Relaxed surfaces of ScFeGe2 (Pbam)

Miller indices refer to the conventional cell with roughly a = 9.3 Å, b = 10.2 Å, c = 8.0 Å. A slab's termination, or an adsorbate's site, needn't be the most stable one. Unless it was free, the lattice is the bulk crystal's, which may come from another functional.

A (110) slab (24 Fe, 48 Ge and 24 Sc atoms), relaxed in r2SCAN:
96
Lattice="8.049 0 0 0 13.7087 0 0 0 27.475" pbc="T T F"
Ge 0 2.02 7.432
Ge 4.025 1.991 7.709
Sc 1.986 11.306 7.792
Sc 6.063 11.306 7.792
Ge 2.734 6.559 7.916
Ge 5.315 6.56 7.916
Ge 0 9.447 7.878
Sc 0 6.673 8.017
Ge 4.024 9.345 8.135
Ge 4.025 13.133 8.103
Fe 1.958 0.769 8.218
Fe 6.091 0.77 8.218
Sc 1.959 3.804 8.331
Sc 6.089 3.804 8.331
Ge 0 13.077 8.54
Fe 1.957 8.601 9.159
Fe 6.092 8.601 9.16
Ge 4.025 4.881 9.945
Ge 0 4.714 10.012
Sc 0 1.785 10.237
Ge 2.772 1.856 10.269
Ge 5.276 1.856 10.269
Fe 1.975 13.105 10.312
Fe 6.074 13.105 10.312
Fe 1.964 6.311 10.36
Fe 6.085 6.311 10.36
Ge 2.774 10.716 10.393
Ge 5.276 10.716 10.393
Sc 0 10.8 10.398
Ge 4.025 7.808 10.48
Ge 0 7.902 10.541
Fe 2.006 3.972 11.424
Fe 6.043 3.972 11.424
Ge 4.024 13.244 11.847
Ge 0 13.218 11.931
Sc 1.96 8.722 12.266
Sc 6.089 8.722 12.266
Ge 0 3.232 12.619
Ge 4.024 3.281 12.623
Sc 0 5.996 12.645
Fe 2.012 11.824 12.565
Fe 6.037 11.824 12.565
Ge 2.774 6.011 12.705
Ge 5.275 6.011 12.705
Sc 1.942 1.169 12.902
Sc 6.107 1.169 12.902
Ge 0 10.618 13.187
Ge 4.025 10.653 13.271
Ge 4.025 8.242 14.204
Ge 0 8.277 14.288
Sc 1.942 4.017 14.573
Sc 6.107 4.017 14.573
Sc 0 12.899 14.83
Ge 2.774 12.885 14.77
Ge 5.275 12.884 14.77
Ge 4.024 1.905 14.852
Ge 0 1.954 14.856
Fe 2.012 7.071 14.91
Fe 6.037 7.071 14.91
Sc 1.96 10.173 15.209
Sc 6.089 10.173 15.209
Ge 0 5.677 15.544
Ge 4.024 5.651 15.628
Fe 2.006 1.215 16.051
Fe 6.043 1.215 16.051
Ge 0 10.993 16.934
Ge 4.025 11.087 16.995
Sc 0 8.095 17.077
Ge 2.774 8.179 17.082
Ge 5.276 8.179 17.082
Fe 1.964 12.584 17.115
Fe 6.085 12.584 17.115
Ge 2.772 3.331 17.206
Ge 5.276 3.331 17.206
Sc 0 3.401 17.238
Fe 1.975 5.79 17.163
Fe 6.074 5.79 17.163
Ge 4.025 0.306 17.53
Ge 0 0.472 17.463
Fe 1.957 10.294 18.316
Fe 6.092 10.294 18.315
Ge 0 5.818 18.935
Sc 1.959 1.383 19.144
Sc 6.089 1.382 19.145
Fe 1.958 4.417 19.257
Fe 6.091 4.417 19.257
Ge 4.024 9.551 19.34
Ge 4.025 5.762 19.372
Sc 0 12.222 19.458
Ge 0 9.448 19.597
Ge 2.734 12.336 19.559
Ge 5.315 12.336 19.559
Sc 1.986 7.589 19.683
Sc 6.063 7.589 19.683
Ge 4.025 3.195 19.766
Ge 0 3.166 20.043

A (100) slab (24 Fe, 48 Ge and 24 Sc atoms), relaxed in r2SCAN:
96
Lattice="8.049 0 0 0 10.079 0 0 0 32.0062" pbc="T T F"
Sc 1.958 0.505 7.516
Sc 6.088 0.505 7.516
Ge 2.742 3.193 7.455
Ge 5.304 3.194 7.456
Sc 8.047 3.377 7.536
Ge 8.047 6.089 7.811
Ge 4.023 8.839 7.895
Ge 4.024 6.108 8.141
Ge 8.048 8.795 8.187
Fe 1.991 7.505 8.44
Fe 6.055 7.506 8.441
Fe 1.987 5.031 9.002
Fe 6.059 5.031 9.004
Ge 8.048 1.239 9.316
Ge 4.023 1.257 9.268
Fe 2 2.556 9.837
Fe 6.046 2.555 9.838
Ge 4.023 4.01 10.202
Ge 8.048 4.053 10.265
Sc 8.048 6.891 10.547
Sc 1.99 9.598 10.559
Sc 6.057 9.598 10.559
Ge 2.772 6.857 10.67
Ge 5.275 6.857 10.671
Sc -0.001 1.802 12.107
Ge 2.773 1.809 12.113
Ge 5.275 1.809 12.114
Sc 1.951 4.56 12.112
Sc 6.096 4.56 12.112
Ge -0.001 9.068 12.394
Ge 4.024 9.148 12.466
Fe 1.996 7.591 12.958
Fe 6.052 7.592 12.959
Ge 0 6.259 13.303
Ge 4.024 6.319 13.385
Fe 1.969 10.06 13.669
Fe 6.08 10.06 13.67
Ge 4.024 3.777 13.996
Ge 0 3.791 14.053
Fe 2.012 2.474 14.439
Fe 6.037 2.474 14.44
Ge 4.024 0.929 14.849
Ge 0 1.014 14.901
Sc 0 8.268 15.2
Sc 1.947 5.498 15.277
Sc 6.101 5.498 15.277
Ge 2.774 8.24 15.256
Ge 5.275 8.239 15.257
Sc 1.947 0.458 16.729
Sc 6.102 0.458 16.729
Ge 2.774 3.2 16.75
Sc 0 3.228 16.806
Ge 5.275 3.2 16.751
Ge 0 6.053 17.105
Ge 4.025 5.969 17.158
Fe 2.012 7.514 17.566
Fe 6.037 7.514 17.567
Ge 0 8.83 17.953
Ge 4.025 8.817 18.01
Fe 1.969 5.02 18.336
Fe 6.08 5.02 18.337
Ge 4.025 1.28 18.622
Ge 0 1.22 18.704
Fe 1.997 2.552 19.047
Fe 6.053 2.552 19.048
Ge 4.025 4.109 19.54
Ge 0.001 4.028 19.612
Sc 0.001 6.841 19.899
Ge 2.774 6.849 19.892
Ge 5.276 6.849 19.893
Sc 1.953 9.6 19.894
Sc 6.098 9.6 19.894
Ge 2.774 1.818 21.335
Ge 5.277 1.818 21.336
Sc 1.992 4.558 21.447
Sc 6.059 4.558 21.448
Sc 0.001 1.851 21.459
Ge 0.001 9.092 21.741
Ge 4.026 9.05 21.804
Fe 2.003 7.595 22.168
Fe 6.049 7.595 22.169
Ge 0.001 6.279 22.69
Ge 4.026 6.296 22.738
Fe 1.99 10.071 23.002
Fe 6.062 10.071 23.004
Fe 1.994 2.466 23.565
Fe 6.058 2.466 23.566
Ge 0.001 3.755 23.819
Ge 4.025 1.068 23.865
Ge 4.026 3.799 24.111
Ge 0.002 1.049 24.196
Sc 1.961 5.545 24.49
Sc 6.091 5.545 24.491
Ge 2.745 8.233 24.55
Sc 0.002 8.416 24.47
Ge 5.307 8.233 24.552

A (010) slab (24 Fe, 48 Ge and 24 Sc atoms), relaxed in r2SCAN:
96
Lattice="8.049 0 0 0 9.2921 0 0 0 35.058" pbc="T T F"
Fe 6.017 9.143 7.731
Sc 1.946 6.168 8.039
Sc 6.161 6.171 8.026
Ge 4.032 7.979 8.447
Ge 0.03 8.086 8.428
Ge 0.028 4.322 8.539
Ge 4.04 4.492 8.828
Ge 5.353 1.727 9.101
Sc 0.059 1.593 9.183
Ge 2.844 1.608 9.276
Fe 2.036 8.548 9.834
Fe 1.984 3.899 9.988
Fe 6.094 3.925 9.989
Fe 6.049 8.456 10.012
Sc 0.008 6.187 10.68
Ge 2.753 6.214 10.707
Ge 5.274 6.203 10.691
Ge 4.021 9.127 11.109
Ge 0.036 8.953 11.202
Ge 0.017 3.425 11.44
Ge 4.011 3.475 11.499
Sc 1.946 1.588 12.023
Sc 6.104 1.603 11.973
Fe 6.082 4.643 12.535
Fe 1.968 4.65 12.551
Sc 6.088 7.724 12.947
Sc 1.963 7.716 12.979
Ge 4.028 5.843 13.448
Ge 8.046 5.898 13.507
Ge 4.02 0.324 13.731
Ge 0.001 0.376 13.701
Sc 0.002 3.115 14.284
Ge 2.785 3.075 14.33
Ge 5.274 3.069 14.321
Fe 2.004 0.766 15.043
Fe 6.043 0.764 15.035
Fe 2.006 5.413 14.974
Fe 6.04 5.407 14.973
Ge 2.773 7.736 15.705
Ge 5.275 7.731 15.698
Sc 8.047 7.764 15.721
Ge -0.001 5.032 16.303
Ge 4.024 5.054 16.297
Ge 0.001 1.237 16.508
Ge 4.022 1.176 16.576
Sc 1.952 3.064 17.059
Sc 6.098 3.059 17.057
Fe 1.971 0.001 17.534
Fe 6.078 9.291 17.524
Sc 1.951 6.234 18
Sc 6.097 6.228 17.999
Ge 4.027 8.116 18.482
Ge 8.048 8.055 18.549
Ge 4.025 4.238 18.761
Ge 0.001 4.261 18.755
Sc 0.002 1.528 19.336
Ge 2.774 1.561 19.359
Ge 5.276 1.556 19.352
Fe 2.006 8.528 20.023
Fe 6.045 8.526 20.014
Fe 2.009 3.885 20.085
Fe 6.043 3.879 20.083
Ge 2.775 6.223 20.736
Ge 5.264 6.217 20.727
Sc 8.047 6.177 20.773
Ge 4.029 8.966 21.327
Ge 8.048 8.916 21.357
Ge 0.003 3.394 21.55
Ge 4.021 3.449 21.609
Sc 1.961 1.568 22.11
Sc 6.086 1.577 22.079
Fe 1.967 4.649 22.523
Fe 6.081 4.642 22.506
Sc 6.103 7.705 23.035
Sc 1.945 7.689 23.084
Ge 4.038 5.817 23.559
Ge 8.032 5.867 23.617
Ge 4.028 0.168 23.947
Ge 8.013 0.339 23.855
Ge 2.775 3.089 24.366
Ge 5.296 3.078 24.35
Sc 8.041 3.106 24.377
Fe 2 0.836 25.046
Fe 1.954 5.367 25.069
Fe 6.065 5.393 25.07
Fe 6.012 0.744 25.224
Ge 5.204 7.684 25.78
Sc 7.99 7.699 25.874
Ge 2.696 7.565 25.957
Ge 4.009 4.8 26.23
Ge 8.02 4.97 26.519
Ge 8.019 1.206 26.629
Ge 4.017 1.312 26.61
Sc 1.887 3.121 27.031
Sc 6.102 3.124 27.019
Fe 2.031 0.149 27.326

A (001) slab (24 Fe, 48 Ge and 24 Sc atoms), relaxed in r2SCAN with the first 36 atoms held:
96
Lattice="9.2921 0 0 0 10.079 0 0 0 29.7492" pbc="T T F"
Sc 6.23 0.463 13.428
Sc 1.584 4.577 13.428
Sc 7.708 5.502 13.428
Sc 3.062 9.616 13.428
Fe 0 0 13.452
Fe 8.528 2.479 13.48
Fe 3.882 2.56 13.48
Fe 4.646 5.04 13.452
Fe 5.41 7.519 13.48
Fe 0.764 7.6 13.48
Ge 1.557 1.84 14.25
Ge 6.203 3.2 14.25
Ge 3.089 6.879 14.25
Ge 7.735 8.239 14.25
Ge 8.107 0.943 15.499
Ge 4.243 1.24 15.499
Ge 8.889 3.799 15.499
Ge 3.461 4.097 15.499
Ge 5.831 5.982 15.499
Ge 0.403 6.28 15.499
Ge 5.049 8.839 15.499
Ge 1.185 9.136 15.499
Ge 1.557 1.84 16.748
Ge 6.203 3.2 16.748
Ge 3.089 6.879 16.748
Ge 7.735 8.239 16.748
Fe 0 0 17.546
Fe 8.528 2.479 17.518
Fe 3.882 2.56 17.518
Fe 4.646 5.04 17.546
Fe 5.41 7.519 17.518
Fe 0.764 7.6 17.518
Sc 6.23 0.463 17.57
Sc 1.584 4.577 17.57
Sc 7.708 5.502 17.57
Sc 3.062 9.616 17.57
Ge 3.842 1.346 7.257
Ge 8.478 3.683 7.255
Ge 0.814 6.396 7.255
Ge 5.45 8.733 7.257
Ge 8.215 0.721 7.384
Ge 3.571 4.318 7.383
Ge 5.721 5.761 7.383
Ge 1.077 9.358 7.384
Ge 1.554 1.727 8.716
Ge 6.199 3.312 8.715
Ge 3.094 6.768 8.715
Ge 7.738 8.352 8.716
Fe 8.528 2.456 9.423
Fe 3.881 2.582 9.422
Fe 5.411 7.497 9.422
Fe 0.764 7.623 9.423
Sc 6.191 0.555 9.465
Sc 1.544 4.484 9.461
Sc 7.748 5.595 9.461
Sc 3.101 9.524 9.465
Fe 0 0 9.629
Fe 4.646 5.04 9.629
Ge 8.023 1.043 11.473
Ge 4.262 1.226 11.451
Sc 1.525 1.786 11.518
Sc 6.171 3.254 11.518
Ge 8.908 3.814 11.451
Ge 3.377 3.996 11.472
Ge 5.915 6.083 11.472
Ge 0.384 6.265 11.451
Sc 3.121 6.825 11.518
Sc 7.767 8.293 11.518
Ge 5.03 8.853 11.451
Ge 1.269 9.036 11.473
Ge 8.057 1.014 19.503
Sc 1.531 1.821 19.495
Sc 6.177 3.218 19.495
Ge 3.411 4.026 19.503
Ge 5.881 6.053 19.503
Sc 3.115 6.861 19.495
Sc 7.761 8.258 19.495
Ge 1.235 9.065 19.503
Ge 4.267 1.215 19.551
Ge 8.913 3.825 19.551
Ge 0.379 6.254 19.551
Ge 5.025 8.864 19.551
Fe 0 0 21.448
Fe 4.646 5.04 21.448
Sc 6.296 0.457 21.515
Sc 1.65 4.583 21.515
Sc 7.642 5.496 21.515
Sc 2.996 9.622 21.515
Fe 8.472 2.468 21.558
Fe 3.826 2.572 21.558
Fe 5.466 7.507 21.558
Fe 0.82 7.611 21.558
Ge 1.507 1.837 22.289
Ge 6.153 3.203 22.289
Ge 3.139 6.876 22.289
Ge 7.785 8.242 22.289
